Relaxed structures from a DFT study of the intrinsic stacking fault on (111) in a random zinc-blende Cd0.25Zn0.75Te alloy

They can include metastable forms and reference structures, such as a clean host or a free molecule. Learned potentials proposed many of the starting structures, and made any amorphous part.

The alloy (18 Cd, 72 Te and 54 Zn atoms), relaxed in r2SCAN:
144
Lattice="13.2027 -7.6226 0 0 15.2451 0 2.2004 1.2704 21.5876" pbc="T T T"
Zn 8.82 -2.54 0.42
Cd 13.181 -2.506 0.447
Zn 6.682 1.241 0.415
Zn 11.006 1.307 0.434
Cd 4.44 5.091 0.412
Zn 8.868 5.06 0.426
Zn 4.377 12.69 0.436
Cd 2.25 1.219 0.451
Zn 13.194 5.05 0.483
Zn 10.949 8.85 0.469
Zn 6.606 8.935 0.461
Zn 2.169 8.999 0.464
Te 8.924 -2.466 3.059
Te 11.022 1.298 3.111
Te 6.594 1.431 3.068
Te 8.929 5.042 3.085
Te 13.224 5.051 3.15
Te 11.125 8.805 3.12
Te 2.156 8.874 3.127
Te 6.48 8.956 3.096
Te 4.26 12.655 3.092
Te 4.256 5.002 3.213
Te 13.231 -2.571 3.263
Te 2.237 1.229 3.269
Cd 6.566 -1.23 3.988
Zn 11.062 -1.219 3.968
Zn 13.211 2.536 4.01
Zn 8.823 2.551 3.998
Cd 6.596 6.311 4.049
Zn 11.062 6.305 4.048
Zn 4.308 10.163 4.028
Zn 13.243 -5.127 4.057
Zn 4.391 2.525 4.104
Zn 2.178 6.378 4.081
Cd 8.835 10.15 4.07
Zn 2.168 13.944 4.089
Te 11.001 -1.25 6.605
Te 13.203 -5.231 6.708
Te 8.652 2.6 6.673
Te 13.334 2.578 6.668
Te 10.993 6.274 6.738
Te 2.324 6.439 6.737
Te 4.432 10.188 6.714
Te 6.449 -1.178 6.806
Te 4.362 2.568 6.767
Te 2.205 13.959 6.765
Te 6.584 6.335 6.867
Te 8.783 10 6.882
Zn 2.214 1.242 7.621
Zn 8.77 5.068 7.645
Zn 13.225 5.059 7.579
Zn 11.034 8.793 7.625
Zn 2.271 8.938 7.64
Cd 13.243 -2.567 7.669
Cd 8.753 -2.535 7.676
Zn 6.526 1.327 7.674
Cd 10.991 1.354 7.661
Zn 4.399 5.073 7.684
Zn 6.527 8.847 7.684
Zn 4.368 12.681 7.664
Te 13.251 4.918 10.232
Te 6.557 1.29 10.343
Te 2.234 1.374 10.287
Te 8.653 5.01 10.31
Te 6.465 8.794 10.34
Te 2.205 8.866 10.316
Te 11.134 8.968 10.265
Te 4.542 12.615 10.325
Te 4.324 5.059 10.355
Te 13.179 -2.499 10.496
Te 8.837 -2.354 10.48
Te 10.989 1.321 10.484
Zn 13.275 -5.052 11.243
Zn 8.734 2.527 11.249
Zn 6.499 6.289 11.229
Cd 11.001 6.308 11.168
Cd 8.765 10.174 11.218
Zn 6.595 -1.21 11.265
Zn 13.251 2.479 11.252
Zn 4.402 2.562 11.264
Zn 2.187 6.37 11.26
Zn 4.359 10.126 11.26
Cd 2.248 13.969 11.269
Zn 11.034 -1.179 11.352
Te 13.33 -5.158 13.893
Te 6.584 -1.221 13.925
Te 4.376 2.519 13.939
Te 8.667 2.535 13.894
Te 13.363 2.488 13.911
Te 6.451 6.272 13.895
Te 2.173 6.351 13.919
Te 4.382 10.155 13.921
Te 11.015 -1.101 13.99
Te 11.12 6.409 13.96
Te 8.664 10.243 14.022
Te 2.251 13.961 14.095
Cd 11.056 -3.789 14.847
Zn 8.763 0.052 14.813
Zn 2.219 3.83 14.781
Zn 6.528 3.787 14.839
Zn 4.335 7.625 14.79
Zn 6.493 11.516 14.792
Zn 4.435 0.019 14.869
Zn 13.252 0.02 14.882
Cd 11.029 3.748 14.853
Cd 8.743 7.579 14.89
Zn 13.267 7.618 14.884
Zn 2.25 11.424 14.88
Te 2.188 3.914 17.437
Te 4.263 7.591 17.444
Te 6.475 11.529 17.435
Te 4.536 -0.016 17.521
Te 8.853 0.151 17.468
Te 6.616 3.829 17.51
Te 13.115 7.533 17.53
Te 2.19 11.437 17.543
Te 13.196 0.001 17.56
Te 11.114 -3.907 17.654
Te 11.035 3.779 17.667
Te 8.884 7.537 17.692
Zn 4.398 5.084 18.291
Cd 8.805 -2.493 18.443
Zn 13.231 -2.526 18.446
Cd 2.205 1.275 18.411
Zn 6.666 1.31 18.411
Zn 2.162 8.916 18.423
Cd 6.542 8.904 18.421
Zn 4.35 12.731 18.437
Zn 11.043 1.271 18.474
Zn 8.828 5.013 18.47
Zn 13.219 5.051 18.464
Zn 11.036 8.836 18.54
Te 4.397 5.07 20.925
Te 13.113 -2.629 21.102
Te 6.761 1.198 21.073
Te 11.064 1.245 21.139
Te 8.941 5.007 21.112
Te 13.238 5.082 21.13
Te 2.21 9.044 21.085
Te 4.383 12.761 21.11
Te 15.294 8.817 21.217
Te 10.965 8.867 21.201
Te 6.574 9.064 21.222
Te 8.801 -2.514 21.262

The alloy (18 Cd, 72 Te and 54 Zn atoms), relaxed in r2SCAN:
144
Lattice="13.2027 -7.6226 0 0 15.2451 0 -2.2004 1.2704 21.586" pbc="T T T"
Zn 8.838 -2.532 0.414
Cd 2.235 1.229 0.437
Zn 6.679 1.253 0.436
Zn 11.009 1.296 0.419
Cd -0.033 5.117 0.436
Cd 4.437 5.102 0.428
Zn 8.864 5.065 0.432
Zn 10.959 8.848 0.461
Zn 6.605 8.933 0.465
Zn 2.157 8.996 0.477
Zn -0.019 12.659 0.473
Zn 4.371 12.687 0.455
Te 8.964 -2.449 3.051
Te 11.04 1.276 3.094
Te 6.603 1.454 3.091
Te 8.931 5.051 3.092
Te 11.145 8.809 3.111
Te 2.131 8.866 3.144
Te 6.481 8.949 3.099
Te 4.245 12.648 3.113
Te 0.005 12.657 3.137
Te 4.254 5.026 3.23
Te 2.211 1.254 3.253
Te 0.01 5.053 3.25
Cd 6.582 -1.235 3.92
Cd 8.849 -5.085 4.013
Zn 11.082 -1.21 4.041
Zn 8.874 2.549 3.98
Zn 11.069 6.317 4.044
Zn 4.295 10.135 4.027
Zn -0.012 10.157 4.046
Zn 2.13 13.967 4.041
Zn 0.029 2.522 4.094
Zn 4.367 2.538 4.09
Cd 6.604 6.313 4.093
Zn 2.145 6.363 4.093
Te 8.949 2.583 6.648
Te 6.612 -1.273 6.723
Te 11.127 -1.186 6.706
Te 4.269 2.586 6.744
Te 11.019 6.344 6.733
Te 4.379 9.997 6.704
Te 0.035 10.183 6.721
Te 2.055 14.051 6.698
Te -0.051 2.567 6.76
Te 2.179 6.342 6.757
Te 8.813 10.009 6.815
Te 6.6 6.272 6.916
Zn 2.114 1.299 7.647
Zn 11.074 1.306 7.631
Zn 8.868 5.047 7.612
Zn 2.157 8.845 7.628
Zn 6.594 8.83 7.645
Zn -0.018 12.691 7.629
Cd 4.319 12.665 7.648
Cd 8.881 -2.57 7.72
Cd 6.627 1.355 7.694
Zn 0.007 5.087 7.651
Zn 4.33 5.071 7.664
Zn 11.034 8.847 7.655
Te 11.036 -6.257 10.313
Te 11.008 1.24 10.309
Te 2.146 1.274 10.324
Te 8.868 4.914 10.261
Te 4.228 5.011 10.324
Te -0.072 5.062 10.331
Te 2.076 8.788 10.293
Te 6.7 8.992 10.285
Te 0.149 12.617 10.296
Te 8.787 -2.494 10.535
Te 4.422 -2.361 10.456
Te 6.593 1.329 10.512
Cd 6.594 6.314 11.142
Zn 4.316 2.52 11.244
Zn 2.088 6.299 11.231
Zn -0.028 10.124 11.225
Cd 4.334 10.184 11.243
Zn 8.865 -5.054 11.251
Zn 2.191 -1.217 11.262
Zn 6.619 -1.183 11.345
Zn 11.005 -1.25 11.266
Zn 8.862 2.475 11.273
Zn 0.007 2.564 11.257
Cd 11.072 6.339 11.287
Te 10.981 -1.271 13.922
Te 2.181 -1.223 13.922
Te -0.021 2.522 13.934
Te 4.258 2.531 13.892
Te 8.965 2.485 13.925
Te 2.047 6.278 13.894
Te 6.718 6.407 13.943
Te 8.927 10.084 13.901
Te -0.015 10.157 13.898
Te 6.604 -1.106 13.988
Te 4.255 10.242 14.038
Te 11.058 6.338 14.107
Cd 6.653 -3.791 14.848
Zn 11.024 -3.793 14.777
Zn 4.357 0.05 14.818
Cd 6.622 3.749 14.844
Zn 2.127 3.791 14.841
Zn -0.064 7.634 14.789
Zn 2.084 11.518 14.798
Zn 0.039 0.023 14.871
Zn 8.847 0.012 14.878
Zn 11.061 3.798 14.879
Cd 4.346 7.572 14.889
Zn 8.862 7.612 14.882
Te 10.996 -3.709 17.433
Te -0.132 7.596 17.44
Te 2.076 11.531 17.441
Te 0.143 -0.016 17.525
Te 4.45 0.15 17.473
Te 2.218 3.829 17.513
Te 10.996 3.815 17.542
Te 8.712 7.531 17.527
Te 8.794 0 17.556
Te 6.631 3.781 17.66
Te 4.484 7.538 17.693
Te 6.711 11.338 17.655
Zn 0.001 5.089 18.288
Cd 11.008 -6.351 18.399
Zn 8.833 -2.528 18.433
Zn 2.268 1.312 18.426
Zn 10.966 1.293 18.411
Cd 2.143 8.906 18.427
Zn -0.049 12.731 18.442
Cd 4.405 -2.492 18.458
Zn 6.641 1.273 18.469
Zn 4.427 5.015 18.474
Zn 8.817 5.048 18.458
Zn 6.637 8.836 18.54
Te -0.003 5.082 20.922
Te 8.712 -2.635 21.085
Te 2.358 1.2 21.091
Te 6.654 1.251 21.135
Te 11.011 1.418 21.072
Te 4.534 5.014 21.118
Te 8.825 5.076 21.124
Te -0.02 12.758 21.115
Te 10.89 8.806 21.204
Te 6.565 8.871 21.201
Te 2.165 9.071 21.228
Te 4.403 -2.508 21.28

The alloy (18 Cd, 72 Te and 54 Zn atoms), relaxed in r2SCAN:
144
Lattice="13.2027 -7.6226 0 0 15.2451 0 0 -2.5409 21.5856" pbc="T T T"
Zn 4.38 -2.551 0.424
Zn 8.826 -2.524 0.416
Cd 13.173 -2.506 0.427
Cd 2.244 1.218 0.444
Zn 6.685 1.243 0.432
Zn 11.005 1.302 0.441
Zn 8.861 5.048 0.433
Cd 4.431 5.088 0.431
Zn 13.2 5.03 0.469
Zn 10.964 8.847 0.469
Zn 6.598 8.927 0.479
Zn 2.155 8.992 0.474
Te 11.157 -6.437 3.119
Te 4.257 -2.571 3.076
Te 8.938 -2.422 3.053
Te 11.027 1.286 3.122
Te 6.604 1.431 3.089
Te 8.923 5.018 3.091
Te 2.127 8.867 3.14
Te 6.46 8.951 3.116
Te 0.033 12.648 3.133
Te 4.246 5.002 3.232
Te 0.019 5.059 3.24
Te 2.229 1.238 3.261
Cd 8.848 -5.073 3.962
Cd 6.564 -1.234 4.004
Zn 11.083 -1.217 4.019
Zn 8.843 2.527 4.042
Zn 11.074 6.29 3.983
Zn 4.27 10.185 3.995
Zn 2.156 -1.291 4.066
Zn 0.058 2.528 4.08
Zn 4.387 2.516 4.103
Zn 13.193 2.531 4.065
Cd 6.597 6.298 4.066
Zn 2.156 6.367 4.097
Te 11.012 6.201 6.648
Te 2.146 -1.249 6.737
Te 11.141 -1.216 6.677
Te 8.794 2.462 6.734
Te 0.124 2.612 6.739
Te 0.005 10.16 6.745
Te 4.246 10.258 6.667
Te 8.816 -5.073 6.755
Te 6.447 -1.216 6.822
Te 4.391 2.516 6.764
Te 2.24 6.386 6.762
Te 6.594 6.188 6.883
Zn 11.032 1.262 7.584
Zn 8.852 4.985 7.605
Zn 0.069 5.121 7.641
Zn 2.184 8.902 7.641
Zn 0.004 12.682 7.608
Cd 11.077 -6.423 7.705
Zn 4.289 -2.516 7.667
Cd 8.822 -2.444 7.716
Zn 2.216 1.259 7.656
Zn 6.558 1.286 7.662
Zn 4.344 5.011 7.662
Cd 6.504 8.899 7.671
Te 11.053 1.112 10.236
Te 4.34 -2.538 10.338
Te 2.136 1.248 10.334
Te 6.448 1.22 10.323
Te 4.269 4.971 10.322
Te 0.003 5.052 10.317
Te 8.943 5.164 10.25
Te 2.347 8.815 10.306
Te 0.028 12.812 10.275
Te 10.987 -6.318 10.523
Te 8.793 -2.483 10.53
Te 6.618 9.08 10.478
Zn 6.516 -1.279 11.237
Zn 4.295 2.482 11.242
Cd 8.806 2.511 11.168
Zn 2.166 6.318 11.235
Cd 6.566 6.358 11.201
Zn 8.826 -4.999 11.35
Zn 11.06 -1.325 11.268
Zn 2.197 -1.249 11.254
Zn 0.001 2.555 11.259
Zn 11.076 6.375 11.257
Cd 0.053 10.164 11.264
Zn 4.387 10.22 11.284
Te 13.179 -5.084 13.918
Te 2.173 -1.291 13.931
Te 6.457 -1.278 13.887
Te 11.165 -1.321 13.922
Te 4.248 2.464 13.903
Te 2.184 6.347 13.904
Te 11.128 6.27 13.904
Te 4.381 10.211 13.936
Te 8.811 -4.921 13.992
Te 8.918 2.599 13.961
Te 6.463 6.426 14.009
Te 0.051 10.151 14.091
Zn 6.563 -3.759 14.814
Cd 8.821 -0.065 14.844
Zn 0.019 0.019 14.781
Zn 4.323 -0.024 14.838
Zn 2.134 3.821 14.789
Zn 4.296 7.698 14.79
Zn 11.049 -3.795 14.875
Cd 6.543 3.769 14.897
Zn 11.067 3.802 14.891
Zn 0.057 7.616 14.877
Cd 8.85 7.637 14.85
Zn 2.232 11.456 14.869
Te 13.191 -7.516 17.436
Te 2.063 3.787 17.443
Te 4.282 7.716 17.433
Te 6.654 -3.659 17.47
Te 4.415 0.021 17.507
Te 13.195 0.008 17.539
Te 10.913 3.723 17.536
Te 2.34 11.42 17.521
Te 10.994 -3.808 17.554
Te 8.832 -0.025 17.66
Te 6.683 3.73 17.701
Te 8.912 7.524 17.658
Zn 2.198 1.278 18.286
Zn 11.029 -6.335 18.44
Zn 4.468 -2.496 18.411
Zn 13.162 -2.513 18.414
Cd 4.34 5.095 18.432
Zn 2.156 8.918 18.43
Cd 0.007 12.71 18.405
Zn 8.843 -2.533 18.465
Zn 6.624 1.204 18.472
Zn 11.018 1.239 18.462
Cd 6.607 8.943 18.453
Zn 8.836 5.024 18.555
Te 2.195 1.258 20.92
Te 10.907 -6.445 21.095
Te 4.563 -2.608 21.073
Te 8.861 -2.558 21.13
Te 6.73 1.193 21.116
Te 11.032 1.264 21.128
Te 0.002 5.233 21.076
Te 2.19 8.939 21.102
Te 13.096 4.991 21.209
Te 8.765 5.053 21.219
Te 4.364 5.249 21.234
Te 6.606 8.915 21.274

The alloy (18 Cd, 72 Te and 54 Zn atoms), relaxed in r2SCAN:
144
Lattice="13.2027 -7.6226 0 0 15.2451 0 -2.2004 1.2704 21.5863" pbc="T T T"
Zn 8.828 -2.528 0.416
Cd 2.256 1.216 0.445
Zn 6.683 1.25 0.423
Zn 11.002 1.302 0.422
Cd -0.026 5.11 0.428
Zn 8.869 5.075 0.422
Zn 4.377 12.682 0.436
Cd 4.441 5.093 0.463
Zn 10.964 8.848 0.458
Zn 6.596 8.931 0.471
Zn 2.151 8.988 0.476
Zn -0.01 12.66 0.493
Te 11.151 -6.432 3.109
Te 8.936 -2.434 3.055
Te 11.014 1.293 3.097
Te 6.604 1.446 3.077
Te 8.932 5.074 3.08
Te 2.114 8.859 3.142
Te 6.459 8.951 3.107
Te 4.252 12.642 3.09
Te 0.008 5.045 3.242
Te 0.017 12.66 3.161
Te 2.249 1.229 3.262
Te 4.255 5.014 3.267
Cd 8.841 -5.082 3.972
Cd 6.556 -1.228 3.956
Zn 11.076 -1.206 4
Zn 8.843 2.579 3.97
Zn 11.075 6.321 4.045
Zn 4.269 10.147 4.02
Zn -0.027 10.15 4.044
Zn 0.062 2.505 4.054
Zn 4.395 2.521 4.12
Cd 6.608 6.316 4.098
Zn 2.136 6.359 4.095
Zn 2.162 13.946 4.068
Te 11.099 -1.193 6.645
Te 8.795 2.719 6.628
Te 0.142 2.453 6.7
Te 11.042 6.356 6.725
Te 4.224 10.079 6.691
Te -0.044 10.156 6.709
Te 2.196 13.94 6.728
Te 6.471 -1.206 6.762
Te 4.42 2.535 6.776
Te 2.162 6.324 6.75
Te 8.802 10.054 6.765
Te 6.583 6.352 6.916
Cd 8.803 0.094 7.636
Zn 2.233 3.799 7.626
Zn 11.005 3.832 7.587
Zn 4.32 7.587 7.62
Zn 8.845 7.573 7.63
Zn 0.022 7.651 7.642
Zn 2.109 11.428 7.599
Zn 0.042 15.213 7.615
Cd 11.079 -3.818 7.67
Zn 4.322 0.02 7.666
Zn 6.595 3.795 7.658
Cd 6.514 11.391 7.697
Te 4.398 -0.033 10.336
Te 0.11 0.095 10.285
Te 6.618 3.608 10.318
Te 10.965 3.694 10.26
Te 2.207 3.801 10.307
Te -0.034 7.62 10.323
Te 4.232 7.561 10.271
Te 8.847 7.755 10.267
Te 2.022 11.525 10.264
Te 8.826 -0.037 10.449
Te 11.077 -3.777 10.487
Te 6.711 -3.736 10.506
Cd 6.598 6.306 11.144
Zn 2.197 -1.236 11.221
Zn 4.358 2.491 11.198
Zn 2.103 6.303 11.218
Zn -0.052 10.141 11.214
Cd 4.315 10.206 11.235
Zn 8.891 -5.047 11.287
Zn 11.021 -1.252 11.297
Zn 6.603 -1.204 11.291
Zn 8.837 2.468 11.262
Zn 0.061 2.559 11.282
Cd 11.059 6.333 11.279
Te 8.941 -5.157 13.938
Te 2.198 -1.242 13.895
Te 6.6 -1.093 13.948
Te 4.277 2.528 13.861
Te 8.951 2.493 13.923
Te 2.042 6.269 13.89
Te 6.718 6.419 13.949
Te -0.022 10.154 13.897
Te 10.972 -1.281 13.953
Te 0.003 2.507 13.961
Te 4.246 10.251 14.038
Te 11.062 6.334 14.104
Cd 6.648 -3.775 14.835
Zn 11.045 -3.804 14.811
Zn 4.36 0.05 14.803
Zn 2.152 3.784 14.841
Zn -0.066 7.631 14.796
Zn 2.075 11.512 14.808
Zn 0.058 0.001 14.865
Zn 8.834 0.019 14.875
Cd 6.616 3.762 14.854
Zn 11.054 3.796 14.88
Cd 4.337 7.578 14.884
Zn 8.868 7.61 14.895
Te -0.133 7.593 17.448
Te 2.072 11.527 17.448
Te 11.004 -3.711 17.461
Te 0.148 -0.027 17.519
Te 4.452 0.148 17.457
Te 2.228 3.83 17.511
Te 10.992 3.812 17.542
Te 8.715 7.532 17.538
Te 8.787 0 17.551
Te 6.711 11.345 17.645
Te 6.63 3.786 17.668
Te 4.483 7.542 17.69
Zn 0.013 5.087 18.299
Cd 11.018 -6.359 18.409
Cd 4.405 -2.491 18.449
Zn 8.83 -2.526 18.438
Zn 2.272 1.309 18.411
Zn 10.961 1.29 18.411
Cd 2.143 8.902 18.437
Zn -0.054 12.725 18.447
Zn 6.637 1.274 18.462
Zn 4.427 5.022 18.481
Zn 8.819 5.049 18.465
Zn 6.635 8.844 18.535
Te 0.011 5.072 20.935
Te 8.709 -2.632 21.091
Te 2.368 1.193 21.073
Te 6.656 1.251 21.127
Te 11.003 1.415 21.073
Te 4.536 5.017 21.124
Te 8.833 5.081 21.13
Te -0.021 12.751 21.118
Te 10.902 8.804 21.216
Te 6.564 8.88 21.197
Te 2.162 9.058 21.239
Te 4.405 -2.516 21.27

The alloy (18 Cd, 72 Te and 54 Zn atoms), relaxed in r2SCAN:
144
Lattice="13.2027 -7.6226 0 0 15.2451 0 0 -2.5409 21.5865" pbc="T T T"
Zn 4.375 -2.556 0.43
Zn 8.824 -2.529 0.421
Cd 13.174 -2.509 0.436
Cd 2.254 1.219 0.441
Zn 6.685 1.252 0.427
Zn 11.001 1.31 0.432
Zn 8.863 5.074 0.43
Zn 13.193 5.039 0.494
Cd 4.439 5.096 0.462
Zn 6.598 8.931 0.457
Zn 10.961 8.857 0.454
Zn 2.145 8.99 0.468
Te 11.151 -6.417 3.102
Te 4.25 -2.596 3.083
Te 8.936 -2.443 3.061
Te 11.018 1.3 3.11
Te 6.61 1.444 3.082
Te 8.929 5.07 3.09
Te 2.11 8.854 3.132
Te 6.465 8.952 3.09
Te 0.016 12.659 3.163
Te 2.246 1.226 3.257
Te 0.018 5.044 3.251
Te 4.269 5.015 3.267
Cd 8.838 -5.091 3.992
Cd 6.557 -1.231 3.96
Zn 11.076 -1.206 3.987
Zn 8.843 2.576 4.001
Zn 11.071 6.339 4.02
Zn 4.269 10.146 3.976
Zn 2.158 -1.3 4.071
Zn 0.067 2.503 4.066
Zn 4.391 2.517 4.106
Zn 13.187 2.53 4.064
Cd 6.614 6.331 4.112
Zn 2.152 6.358 4.097
Te 11.099 -1.188 6.628
Te 4.23 10.08 6.636
Te 2.188 -1.303 6.735
Te 0.146 2.448 6.714
Te 13.183 2.545 6.733
Te 8.793 2.724 6.665
Te 11.033 6.396 6.692
Te 8.794 -5.201 6.787
Te 6.463 -1.203 6.767
Te 4.408 2.533 6.758
Te 2.189 6.327 6.754
Te 6.587 6.388 6.932
Zn 11.024 3.885 7.537
Cd 11.074 -3.81 7.646
Zn 0.032 -0.041 7.637
Zn 2.236 3.802 7.638
Zn 6.559 3.827 7.626
Zn 0.034 7.638 7.613
Zn 4.324 7.627 7.641
Zn 2.164 11.43 7.609
Cd 6.494 -3.859 7.676
Zn 4.31 0.025 7.667
Cd 8.805 0.078 7.65
Zn 8.855 7.575 7.703
Te 11.027 3.95 10.191
Te 13.163 -0.114 10.281
Te 0.058 0.016 10.319
Te 4.386 -0.015 10.336
Te 6.446 3.721 10.273
Te 2.172 3.804 10.323
Te 4.221 7.723 10.298
Te 2.312 11.523 10.279
Te 8.932 7.693 10.365
Te 6.602 -3.855 10.488
Te 11.031 -3.846 10.46
Te 8.814 -0.196 10.458
Zn 2.218 -1.251 11.249
Zn 0.021 2.52 11.247
Zn 4.301 2.488 11.23
Cd 8.818 2.52 11.183
Zn 2.146 6.327 11.225
Cd 6.551 6.39 11.179
Zn 11.091 6.389 11.213
Zn 8.834 -5.057 11.302
Zn 11.053 -1.351 11.304
Zn 6.535 -1.312 11.263
Cd 0.035 10.167 11.253
Zn 4.377 10.191 11.275
Te 13.178 -5.115 13.915
Te 2.186 -1.302 13.935
Te 6.467 -1.283 13.915
Te 4.248 2.459 13.899
Te 2.178 6.334 13.905
Te 11.144 6.278 13.876
Te 4.383 10.189 13.935
Te 8.811 -4.93 13.957
Te 11.16 -1.333 13.956
Te 8.924 2.617 13.979
Te 6.457 6.446 13.993
Te 0.052 10.144 14.085
Zn 6.566 -3.776 14.812
Zn 0.032 0 14.796
Zn 2.127 3.806 14.787
Cd 8.861 7.632 14.835
Zn 4.283 7.686 14.807
Zn 11.048 -3.82 14.872
Zn 4.329 -0.027 14.85
Cd 8.823 -0.047 14.865
Cd 6.536 3.788 14.883
Zn 11.079 3.815 14.888
Zn 0.057 7.61 14.886
Zn 2.237 11.443 14.866
Te 13.197 -7.529 17.448
Te 2.058 3.776 17.441
Te 4.277 7.704 17.446
Te 10.991 -3.819 17.549
Te 6.658 -3.67 17.466
Te 4.418 0.018 17.518
Te 13.195 0.004 17.546
Te 10.922 3.725 17.532
Te 2.345 11.409 17.519
Te 8.915 7.522 17.642
Te 8.833 -0.027 17.679
Te 6.681 3.731 17.689
Zn 2.201 1.273 18.3
Zn 11.03 -6.342 18.437
Zn 4.473 -2.505 18.41
Zn 13.158 -2.522 18.411
Cd 4.335 5.08 18.436
Zn 2.153 8.914 18.442
Cd 6.609 8.934 18.446
Cd 0.016 12.698 18.417
Zn 8.843 -2.541 18.468
Zn 6.625 1.209 18.479
Zn 11.021 1.243 18.467
Zn 8.838 5.024 18.536
Te 2.206 1.266 20.936
Te 10.907 -6.437 21.089
Te 4.568 -2.612 21.072
Te 8.859 -2.559 21.135
Te 13.197 -2.394 21.073
Te 6.733 1.208 21.123
Te 11.031 1.277 21.134
Te 2.179 8.943 21.114
Te 13.099 4.996 21.219
Te 8.767 5.066 21.197
Te 4.358 5.248 21.236
Te 6.604 8.92 21.266

The alloy (18 Cd, 72 Te and 54 Zn atoms), relaxed in r2SCAN:
144
Lattice="13.2027 -7.6226 0 0 15.2451 0 2.2004 1.2704 21.5851" pbc="T T T"
Zn 8.829 -2.536 0.428
Cd 13.176 -2.507 0.436
Zn 6.684 1.25 0.419
Zn 10.999 1.306 0.428
Cd 4.432 5.091 0.44
Zn 8.865 5.073 0.421
Zn 4.372 12.683 0.431
Cd 2.256 1.211 0.456
Zn 13.191 5.042 0.502
Zn 6.601 8.934 0.461
Zn 10.957 8.852 0.476
Zn 2.147 8.986 0.464
Te 8.945 -2.454 3.068
Te 11.013 1.297 3.103
Te 6.61 1.447 3.072
Te 8.934 5.07 3.077
Te 11.15 8.817 3.128
Te 2.11 8.854 3.127
Te 6.479 8.961 3.096
Te 4.254 12.639 3.085
Te 13.22 -2.567 3.25
Te 4.247 5.009 3.243
Te 13.222 5.043 3.172
Te 2.255 1.22 3.274
Cd 6.565 -1.23 3.936
Zn 11.075 -1.203 4.001
Zn 13.18 2.531 4.042
Zn 8.841 2.58 3.985
Zn 4.271 10.133 3.981
Cd 8.847 10.154 4.044
Zn 13.274 -5.108 4.05
Zn 4.401 2.524 4.11
Cd 6.597 6.317 4.051
Zn 11.068 6.32 4.054
Zn 2.151 6.365 4.107
Zn 2.172 13.935 4.091
Te 11.099 -1.184 6.644
Te 8.785 2.724 6.648
Te 4.224 10.05 6.643
Te 13.363 -5.154 6.692
Te 6.482 -1.201 6.74
Te 13.168 2.535 6.706
Te 11.021 6.346 6.733
Te 4.434 2.545 6.764
Te 2.19 6.333 6.768
Te 8.806 10.036 6.844
Te 2.21 13.922 6.757
Te 6.555 6.354 6.863
Zn 13.238 0.027 7.622
Zn 2.26 3.805 7.636
Zn 11.011 3.815 7.598
Zn 13.237 7.594 7.562
Zn 2.144 11.388 7.6
Cd 11.102 -3.803 7.677
Zn 4.345 0.037 7.653
Cd 8.802 0.094 7.65
Zn 6.584 3.831 7.664
Zn 8.796 7.523 7.659
Zn 4.344 7.6 7.671
Cd 6.474 11.393 7.651
Te 13.219 7.763 10.208
Te 13.218 -0.035 10.298
Te 4.496 0.098 10.314
Te 11.005 3.62 10.271
Te 2.266 3.838 10.32
Te 6.608 3.788 10.333
Te 8.655 7.539 10.303
Te 4.362 7.624 10.346
Te 2.159 11.313 10.27
Te 11.129 -3.717 10.492
Te 8.811 -0.029 10.465
Te 6.41 11.525 10.455
Zn 13.309 -5.039 11.234
Zn 8.772 2.512 11.234
Zn 13.219 2.451 11.205
Zn 6.505 6.295 11.223
Cd 11.02 6.292 11.165
Zn 2.188 6.352 11.216
Cd 8.758 10.189 11.248
Zn 6.582 -1.212 11.295
Zn 11.05 -1.194 11.302
Zn 4.426 2.574 11.258
Zn 4.314 10.129 11.282
Cd 2.219 13.967 11.263
Te 13.353 -5.16 13.893
Te 4.391 2.521 13.942
Te 8.685 2.547 13.889
Te 13.346 2.477 13.879
Te 2.155 6.33 13.891
Te 6.441 6.275 13.895
Te 4.364 10.144 13.946
Te 6.595 -1.225 13.955
Te 11.019 -1.094 13.954
Te 11.13 6.415 13.962
Te 8.661 10.254 14.056
Te 2.255 13.954 14.093
Cd 11.075 -3.78 14.831
Zn 8.778 0.062 14.812
Zn 2.234 3.826 14.793
Zn 6.541 3.791 14.841
Zn 4.312 7.607 14.789
Zn 6.479 11.51 14.82
Zn 4.438 0.019 14.873
Zn 13.248 0.016 14.868
Cd 11.04 3.757 14.864
Cd 8.743 7.578 14.885
Zn 13.279 7.618 14.889
Zn 2.226 11.416 14.875
Te 2.195 3.913 17.445
Te 4.258 7.583 17.443
Te 4.537 -0.017 17.526
Te 13.194 0 17.545
Te 8.86 0.151 17.465
Te 6.623 3.829 17.511
Te 13.118 7.538 17.533
Te 2.18 11.437 17.537
Te 6.471 11.526 17.459
Te 11.119 -3.901 17.642
Te 11.037 3.784 17.675
Te 8.885 7.541 17.691
Zn 4.405 5.08 18.299
Cd 8.81 -2.492 18.445
Zn 13.233 -2.524 18.44
Cd 2.208 1.275 18.421
Zn 6.672 1.308 18.41
Zn 2.157 8.914 18.409
Cd 6.537 8.895 18.428
Zn 4.34 12.729 18.441
Zn 11.046 1.272 18.47
Zn 8.828 5.019 18.474
Zn 13.22 5.057 18.47
Zn 11.038 8.845 18.534
Te 4.399 5.064 20.933
Te 13.111 -2.631 21.095
Te 6.767 1.194 21.072
Te 11.059 1.245 21.135
Te 8.934 5.016 21.117
Te 13.233 5.085 21.134
Te 2.195 9.039 21.068
Te 4.373 12.754 21.114
Te 15.296 8.81 21.227
Te 10.967 8.879 21.195
Te 6.563 9.06 21.231
Te 8.805 -2.512 21.265
